Relaxed point defects in NiGe (Pnma)

Each is one defect in a periodic cell, named by the atoms that it adds and removes. Nearby atoms may have rearranged, and its site needn't be the most stable one. Unless it was free, the lattice is the bulk crystal's, which may come from another functional.

One Ni vacancy (Ge32Ni31), relaxed in PBEsol:
63
Lattice="5.3191 -6.8747 5.7337 -5.3191 -6.8747 5.7337 -5.3191 -6.8747 -5.7337" pbc="T T T"
Ge -4.322 -6.015 -2.403
Ge -4.292 -9.481 -2.339
Ni -8.028 -11.182 -1.783
Ni -2.661 -11.233 -1.759
Ni -2.7 -7.734 -1.784
Ni -2.7 -4.297 -1.784
Ni -5.363 -11.181 -1.07
Ni -5.351 -7.744 -1.089
Ge -6.982 -12.89 -0.5
Ge -6.992 -9.458 -0.513
Ge -1.663 -9.467 -0.507
Ge -1.658 -6.015 -0.503
Ge -1.663 -2.563 -0.507
Ge -1.472 -12.89 -0.363
Ge -3.654 -11.183 0.502
Ge -3.661 -7.733 0.506
Ni -5.283 -12.89 1.096
Ni -5.28 -9.462 1.069
Ni 0.034 -9.5 1.097
Ni 0.035 -6.015 1.094
Ni 0.034 -2.53 1.097
Ni -7.925 -12.89 1.781
Ni -2.63 -12.89 1.788
Ni -2.607 -9.46 1.782
Ni -2.618 -6.015 1.792
Ge -0.985 -14.531 2.334
Ge -0.985 -11.249 2.334
Ge -6.32 -14.618 2.364
Ge -6.32 -11.162 2.364
Ge -1.001 -7.748 2.365
Ge -1.001 -4.282 2.365
Ge -4.298 -16.3 3.353
Ge -4.328 -12.89 3.391
Ge -4.298 -9.48 3.353
Ge 1.027 -9.424 3.394
Ge -4.328 -6.015 3.385
Ge 1.008 -6.015 3.383
Ni -2.684 -14.593 3.945
Ni -2.684 -11.187 3.945
Ni -2.709 -7.723 3.951
Ni 2.658 -7.673 3.974
Ni -5.343 -17.998 4.618
Ni -0.032 -11.161 4.645
Ni -5.343 -7.782 4.618
Ni -5.363 -14.621 4.662
Ni -5.363 -11.159 4.662
Ni -0.043 -7.724 4.664
Ge -1.651 -12.89 5.243
Ge -1.673 -9.447 5.22
Ge -3.672 -14.616 6.249
Ge -3.672 -11.164 6.249
Ge 1.658 -11.172 6.24
Ge 1.665 -7.723 6.235
Ge -3.715 -18.096 6.273
Ge -3.715 -7.684 6.273
Ni 0.045 -12.89 6.817
Ni 0.039 -9.443 6.803
Ni -2.627 -16.329 7.511
Ni -2.617 -12.89 7.524
Ni -2.627 -9.451 7.511
Ni 2.712 -9.445 7.515
Ge -1 -14.616 8.085
Ge -1 -11.164 8.085

One Ge vacancy (Ge31Ni32), relaxed in PBEsol:
63
Lattice="5.3191 -6.8747 5.7337 -5.3191 -6.8747 5.7337 -5.3191 -6.8747 -5.7337" pbc="T T T"
Ge -4.337 -9.415 -2.344
Ni -8.032 -11.171 -1.763
Ni -2.71 -11.152 -1.801
Ni -2.732 -7.744 -1.771
Ni -2.732 -4.287 -1.771
Ni -5.367 -11.174 -1.079
Ni -5.405 -7.748 -1.065
Ge -1.664 -12.89 -0.552
Ge -1.714 -6.015 -0.563
Ge -7.001 -12.89 -0.463
Ge -6.979 -9.463 -0.487
Ge -1.661 -9.435 -0.517
Ge -1.661 -2.595 -0.517
Ge -3.65 -11.176 0.496
Ge -3.684 -7.745 0.483
Ni -0.014 -12.89 1.03
Ni -5.265 -12.89 1.074
Ni -5.285 -9.502 1.108
Ni 0.018 -9.43 1.082
Ni -0.007 -6.015 1.064
Ni 0.018 -2.601 1.082
Ni -8.022 -12.89 1.824
Ni -2.598 -12.89 1.773
Ni -2.602 -9.48 1.786
Ni -2.643 -6.015 1.78
Ge -6.362 -14.561 2.381
Ge -0.917 -14.55 2.406
Ge -6.362 -11.219 2.381
Ge -0.917 -11.23 2.406
Ge -1.025 -7.728 2.37
Ge -1.025 -4.303 2.37
Ge -4.308 -16.299 3.371
Ge -4.295 -12.89 3.363
Ge -4.308 -9.481 3.371
Ge 0.982 -9.491 3.39
Ge -4.325 -6.015 3.379
Ge 0.991 -6.015 3.363
Ni 2.61 -7.753 3.933
Ni -2.676 -14.607 3.954
Ni -2.676 -11.173 3.954
Ni -2.712 -7.734 3.97
Ni -5.36 -18.021 4.63
Ni -5.36 -7.759 4.63
Ni -5.352 -14.586 4.656
Ni -5.352 -11.194 4.656
Ni -0.086 -11.158 4.669
Ni -0.048 -7.732 4.655
Ge -1.628 -12.89 5.222
Ge -1.66 -9.442 5.247
Ge -3.666 -14.601 6.247
Ge -3.666 -11.179 6.247
Ge 1.635 -11.16 6.216
Ge 1.67 -7.729 6.23
Ge -3.715 -18.071 6.285
Ge -3.715 -7.709 6.285
Ni 0.045 -12.89 6.815
Ni 0.034 -9.403 6.842
Ni -2.646 -16.347 7.522
Ni -2.617 -12.89 7.522
Ni -2.646 -9.433 7.522
Ni 2.717 -9.425 7.52
Ge -1.007 -14.631 8.078
Ge -1.007 -11.149 8.078
